Relaxed surfaces of CrFe2O4 (P4122)

Miller indices refer to the conventional cell with roughly a = 6.0 Å, c = 8.3 Å. A slab's termination, or an adsorbate's site, needn't be the most stable one. Unless it was free, the lattice is the bulk crystal's, which may come from another functional.

A (001) slab with OH added as an adsorbate (8 Cr, 16 Fe, 1 H and 33 O atoms, net moment 17 μB), relaxed in r2SCAN+U with the first 15 atoms held:
58
Lattice="8.5052 0 0 0 8.5052 0 0 0 22.609" pbc="T T F"
Fe 7.025 7.879 6.717
O 7.239 5.314 6.818
O 0.991 7.633 6.817
O 2.989 0.857 6.926
O 5.478 3.386 6.89
O 5.21 7.303 6.942
Cr 1.072 1.091 7.034
O 7.567 1.2 6.983
O 0.848 3.03 7.01
Fe 7.397 3.33 7.048
Cr 5.265 5.301 7.05
O 3.33 5.528 7.11
Fe 2.937 7.441 7.068
Fe 4.23 2.144 7.698
Fe 0.094 6.151 7.916
O 0.879 1.18 8.936
Fe 1.112 3.209 8.928
Cr 7.39 1.137 9.022
O 7.526 3.123 8.998
Cr 3.199 5.324 9.037
O 5.185 5.455 8.955
O 3.251 7.329 9.021
Fe 5.263 7.516 9.032
O 7.337 7.619 8.999
O 5.423 1.012 9.088
O 3.1 3.316 9.056
O 1.218 5.214 9.149
Fe 2.047 0.004 10.028
Fe 6.307 4.251 10.124
O 7.384 0.977 11.043
O 3.277 1.155 11.048
Cr 3.16 3.142 11.012
O 3.106 5.15 11.029
O 5.453 7.554 11.027
O 1.1 3.209 11.055
O 7.606 5.426 11.055
Cr 7.435 7.409 11.074
Fe 5.335 1.062 11.183
O 5.141 3.071 11.189
Fe 1.138 5.254 11.162
O 0.931 7.297 11.159
Fe 8.45 2.127 12.216
Fe 4.24 6.459 12.308
Fe 3.091 1.001 12.994
O 3.169 3.062 12.954
O 5.464 5.178 13
Fe 7.329 5.258 13
O 7.643 7.188 13.012
O 1.101 0.953 13.117
O 5.014 1.301 13.135
O 7.291 3.302 13.121
Cr 1.044 7.465 13.055
Cr 5.183 3.246 13.173
O 1.108 5.429 13.226
O 2.973 7.608 13.231
Fe 2.647 4.564 14.043
O 4.282 3.999 15.027
H 4.151 3.382 15.753

A (001) slab with O added as an adsorbate (8 Cr, 16 Fe and 33 O atoms, net moment 14 μB), relaxed in r2SCAN+U with the first 15 atoms held:
57
Lattice="8.5052 0 0 0 8.5052 0 0 0 22.609" pbc="T T F"
Fe 7.025 7.879 6.717
O 7.239 5.314 6.818
O 0.991 7.633 6.817
O 2.989 0.857 6.926
O 5.478 3.386 6.89
O 5.21 7.303 6.942
Cr 1.072 1.091 7.034
O 7.567 1.2 6.983
O 0.848 3.03 7.01
Fe 7.397 3.33 7.048
Cr 5.265 5.301 7.05
O 3.33 5.528 7.11
Fe 2.937 7.441 7.068
Fe 4.23 2.144 7.698
Fe 0.094 6.151 7.916
O 0.89 1.162 8.935
O 5.421 1.018 9.046
Cr 7.404 1.13 9.02
O 7.544 3.118 8.994
Fe 1.129 3.178 8.96
O 5.166 5.467 8.955
O 3.237 7.329 9.026
Fe 5.255 7.53 8.984
O 7.333 7.61 8.969
O 3.118 3.316 9.112
O 1.212 5.208 9.142
Cr 3.19 5.321 9.054
Fe 2.044 0.013 10.074
Fe 6.279 4.191 10.071
O 7.369 0.937 10.988
Cr 7.421 7.438 11.038
O 5.451 7.582 10.968
O 3.29 1.134 11.11
Fe 5.381 1.168 11.104
Cr 3.187 3.131 11.081
O 5.126 3.091 11.147
O 1.164 3.234 11.059
Fe 1.001 5.212 11.113
O 3.069 5.154 11.138
O 7.482 5.432 11.062
O 0.896 7.293 11.152
Fe 4.33 6.584 12.14
Fe 8.453 2.098 12.38
Fe 3.132 0.904 13.043
Fe 7.169 5.306 12.993
O 7.557 7.213 12.994
O 5.112 1.304 13.089
O 3.343 3.062 13.119
O 7.123 3.352 13.125
Cr 0.991 7.453 13.052
O 1.219 0.871 13.193
O 5.214 5.059 13.2
O 0.923 5.443 13.156
O 2.985 7.441 13.263
Fe 2.745 4.883 13.382
Cr 5.284 3.118 13.513
O 5.237 3.087 15.069

A (001) slab with O added as an adsorbate (8 Cr, 16 Fe and 33 O atoms, net moment 16 μB), relaxed in r2SCAN+U with the first 15 atoms held:
57
Lattice="8.5052 0 0 0 8.5052 0 0 0 22.609" pbc="T T F"
Fe 7.025 7.879 6.717
O 7.239 5.314 6.818
O 0.991 7.633 6.817
O 2.989 0.857 6.926
O 5.478 3.386 6.89
O 5.21 7.303 6.942
Cr 1.072 1.091 7.034
O 7.567 1.2 6.983
O 0.848 3.03 7.01
Fe 7.397 3.33 7.048
Cr 5.265 5.301 7.05
O 3.33 5.528 7.11
Fe 2.937 7.441 7.068
Fe 4.23 2.144 7.698
Fe 0.094 6.151 7.916
O 0.885 1.185 8.935
Fe 1.104 3.214 8.938
O 5.427 1.008 9.034
Cr 7.402 1.145 9.001
O 7.528 3.122 8.993
O 5.178 5.457 8.951
O 3.256 7.322 9.023
Fe 5.278 7.507 8.979
O 7.345 7.629 8.965
O 3.085 3.305 9.112
Cr 3.192 5.314 9.057
O 1.218 5.21 9.159
Fe 2.05 0.001 10.017
Fe 6.298 4.257 10.165
O 7.39 0.997 11.011
O 7.547 5.472 11.005
O 5.472 7.586 10.967
O 3.27 1.145 11.065
Fe 5.346 1.157 11.067
Cr 3.18 3.136 11.073
O 5.103 3.078 11.094
O 1.09 3.214 11.114
O 3.079 5.141 11.104
O 0.924 7.321 11.148
Cr 7.449 7.432 11.053
Fe 0.988 5.253 11.174
Fe 4.319 6.608 12.126
Fe 8.424 2.126 12.218
Fe 3.094 0.961 12.997
O 5.11 1.267 13.029
O 7.121 3.277 13.023
O 7.607 7.237 12.984
Cr 1.015 7.464 13.047
O 1.116 0.968 13.1
O 3.33 2.984 13.116
Fe 7.138 5.319 13.095
O 1.121 5.488 13.16
O 3.01 7.559 13.243
O 5.01 4.969 13.279
Fe 2.919 4.91 13.439
Cr 5.263 3.059 13.502
O 5.312 2.962 15.054

A (001) slab with O2H added as an adsorbate (8 Cr, 16 Fe, 1 H and 34 O atoms, net moment 17 μB), relaxed in r2SCAN+U with the first 15 atoms held:
59
Lattice="8.5052 0 0 0 8.5052 0 0 0 22.609" pbc="T T F"
Fe 7.025 7.879 6.717
O 7.239 5.314 6.818
O 0.991 7.633 6.817
O 2.989 0.857 6.926
O 5.478 3.386 6.89
O 5.21 7.303 6.942
Cr 1.072 1.091 7.034
O 7.567 1.2 6.983
O 0.848 3.03 7.01
Fe 7.397 3.33 7.048
Cr 5.265 5.301 7.05
O 3.33 5.528 7.11
Fe 2.937 7.441 7.068
Fe 4.23 2.144 7.698
Fe 0.094 6.151 7.916
O 0.888 1.18 8.934
Fe 1.12 3.21 8.931
O 5.429 1.015 9.045
Cr 7.402 1.14 9.009
O 7.533 3.124 8.997
O 5.173 5.456 8.954
O 3.25 7.329 9.025
Fe 5.272 7.527 8.97
O 7.35 7.619 8.976
O 3.102 3.314 9.103
Cr 3.188 5.32 9.058
O 1.204 5.213 9.165
Fe 2.046 0.009 10.046
Fe 6.305 4.255 10.145
O 5.483 7.584 10.943
O 7.403 0.972 11.011
O 3.273 1.143 11.088
Fe 5.349 1.109 11.129
Cr 3.168 3.132 11.071
O 5.115 3.07 11.134
O 1.128 3.208 11.059
O 3.058 5.152 11.1
O 7.514 5.459 11.099
Cr 7.444 7.419 11.064
Fe 0.997 5.244 11.179
O 0.913 7.309 11.159
Fe 4.238 6.716 12.091
Fe 8.494 2.107 12.175
O 7.306 3.353 12.861
O 7.59 7.174 13.014
O 1.134 0.952 13.11
Fe 3.136 1.007 13.054
O 5.098 1.21 13.068
O 3.308 3.037 13.103
O 5.135 5.177 13.075
Fe 7.075 5.292 13.138
Cr 1.009 7.464 13.062
Cr 5.341 3.158 13.166
O 1.104 5.488 13.165
O 2.967 7.566 13.28
Fe 2.926 4.922 13.411
O 5.656 3.442 15.053
O 6.692 4.489 15.17
H 6.229 5.119 15.736

A (001) slab with O2H added as an adsorbate (8 Cr, 16 Fe, 1 H and 34 O atoms, net moment 15 μB), relaxed in r2SCAN+U with the first 15 atoms held:
59
Lattice="8.5052 0 0 0 8.5052 0 0 0 22.609" pbc="T T F"
Fe 7.025 7.879 6.717
O 7.239 5.314 6.818
O 0.991 7.633 6.817
O 2.989 0.857 6.926
O 5.478 3.386 6.89
O 5.21 7.303 6.942
Cr 1.072 1.091 7.034
O 7.567 1.2 6.983
O 0.848 3.03 7.01
Fe 7.397 3.33 7.048
Cr 5.265 5.301 7.05
O 3.33 5.528 7.11
Fe 2.937 7.441 7.068
Fe 4.23 2.144 7.698
Fe 0.094 6.151 7.916
O 0.888 1.171 8.932
Cr 7.409 1.131 9.026
O 7.534 3.12 9.002
Fe 1.134 3.194 8.961
O 5.168 5.459 8.958
O 3.243 7.33 9.026
Fe 5.262 7.53 8.964
O 7.338 7.611 8.969
O 5.422 1.032 9.051
O 3.135 3.314 9.121
Cr 3.182 5.318 9.054
O 1.206 5.208 9.152
Fe 2.031 0.008 10.064
Fe 6.27 4.192 10.062
O 5.466 7.577 10.941
O 7.372 0.933 10.993
O 1.165 3.225 11.04
Cr 7.434 7.423 11.043
O 3.275 1.143 11.084
Fe 5.373 1.113 11.096
Cr 3.164 3.133 11.1
O 3.07 5.15 11.095
O 7.484 5.416 11.074
Fe 1.011 5.206 11.168
O 0.899 7.286 11.151
O 5.153 3.102 11.286
Fe 4.222 6.671 12.048
Fe 8.452 2.133 12.377
Fe 3.07 0.96 13.03
O 5.092 1.235 13.036
Fe 7.026 5.319 12.984
O 7.577 7.163 13.005
O 3.27 2.998 13.13
O 5.09 5.125 13.077
Cr 1.009 7.428 13.058
O 1.153 0.858 13.198
O 7.192 3.412 13.216
O 1.097 5.446 13.153
Cr 5.278 3.078 13.311
O 2.985 7.508 13.267
Fe 2.92 4.922 13.44
O 5.193 3.769 15.061
O 5.687 2.452 15.296
H 6.653 2.591 15.281

A (001) slab with O2H added as an adsorbate (8 Cr, 16 Fe, 1 H and 34 O atoms, net moment 17 μB), relaxed in r2SCAN+U with the first 15 atoms held:
59
Lattice="8.5052 0 0 0 8.5052 0 0 0 22.609" pbc="T T F"
Fe 7.025 7.879 6.717
O 7.239 5.314 6.818
O 0.991 7.633 6.817
O 2.989 0.857 6.926
O 5.478 3.386 6.89
O 5.21 7.303 6.942
Cr 1.072 1.091 7.034
O 7.567 1.2 6.983
O 0.848 3.03 7.01
Fe 7.397 3.33 7.048
Cr 5.265 5.301 7.05
O 3.33 5.528 7.11
Fe 2.937 7.441 7.068
Fe 4.23 2.144 7.698
Fe 0.094 6.151 7.916
O 0.888 1.18 8.934
Fe 1.12 3.211 8.931
O 5.43 1.014 9.044
Cr 7.402 1.139 9.01
O 7.534 3.124 8.997
O 5.173 5.458 8.954
O 3.25 7.329 9.025
Fe 5.272 7.527 8.97
O 7.35 7.619 8.979
O 3.101 3.314 9.101
Cr 3.187 5.321 9.057
O 1.203 5.214 9.165
Fe 2.045 0.008 10.045
Fe 6.305 4.255 10.136
O 5.483 7.584 10.944
O 7.403 0.974 11.015
O 3.273 1.142 11.086
Fe 5.348 1.109 11.127
Cr 3.168 3.132 11.069
O 5.117 3.07 11.13
O 1.127 3.209 11.06
O 3.059 5.152 11.096
O 7.514 5.457 11.1
Cr 7.444 7.418 11.066
Fe 1.002 5.244 11.182
O 0.913 7.31 11.161
Fe 4.235 6.719 12.09
Fe 8.492 2.111 12.18
O 7.307 3.355 12.882
O 7.593 7.169 13.016
O 1.132 0.953 13.113
Fe 3.132 1.01 13.052
O 5.097 1.21 13.066
O 3.306 3.035 13.098
O 5.127 5.178 13.071
Fe 7.073 5.291 13.133
Cr 1.011 7.462 13.065
Cr 5.337 3.156 13.164
O 1.117 5.488 13.165
O 2.969 7.57 13.282
Fe 2.94 4.928 13.42
O 5.634 3.451 15.053
O 6.628 4.536 15.177
H 6.097 5.19 15.653

A (001) slab (8 Cr, 16 Fe and 32 O atoms, net moment 18 μB), relaxed in r2SCAN+U with the first 15 atoms held:
56
Lattice="8.5052 0 0 0 8.5052 0 0 0 22.609" pbc="T T F"
Fe 7.025 7.879 6.717
O 7.239 5.314 6.818
O 0.991 7.633 6.817
O 2.989 0.857 6.926
O 5.478 3.386 6.89
O 5.21 7.303 6.942
Cr 1.072 1.091 7.034
O 7.567 1.2 6.983
O 0.848 3.03 7.01
Fe 7.397 3.33 7.048
Cr 5.265 5.301 7.05
O 3.33 5.528 7.11
Fe 2.937 7.441 7.068
Fe 4.23 2.144 7.698
Fe 0.094 6.151 7.916
O 0.885 1.187 8.934
Fe 1.112 3.219 8.935
Cr 7.401 1.144 9.01
O 7.529 3.124 8.996
O 5.175 5.457 8.952
O 3.258 7.328 9.021
Fe 5.275 7.516 8.973
O 7.343 7.629 8.963
O 5.424 1.014 9.057
O 3.098 3.313 9.103
Cr 3.191 5.322 9.062
O 1.22 5.214 9.158
Fe 2.051 0.005 10.024
Fe 6.321 4.286 10.114
O 7.388 0.997 11.018
O 7.561 5.464 11.014
O 5.477 7.553 10.96
O 3.275 1.149 11.062
Fe 5.34 1.069 11.116
Cr 3.138 3.136 11.063
O 5.116 3.092 11.143
O 1.1 3.211 11.079
O 3.088 5.143 11.105
O 0.93 7.323 11.149
Cr 7.459 7.424 11.058
Fe 1.003 5.259 11.188
Fe 8.449 2.13 12.221
Fe 4.35 6.644 12.206
Fe 3.106 0.983 13.015
O 5.095 1.205 13.048
Cr 5.275 3.135 13.049
O 7.611 7.244 12.984
O 1.119 0.966 13.111
O 3.277 2.999 13.086
O 7.244 3.315 13.062
Fe 7.198 5.316 13.135
Cr 1.024 7.474 13.052
O 1.135 5.495 13.166
O 2.996 7.575 13.285
O 5.015 5.057 13.401
Fe 2.942 4.932 13.467
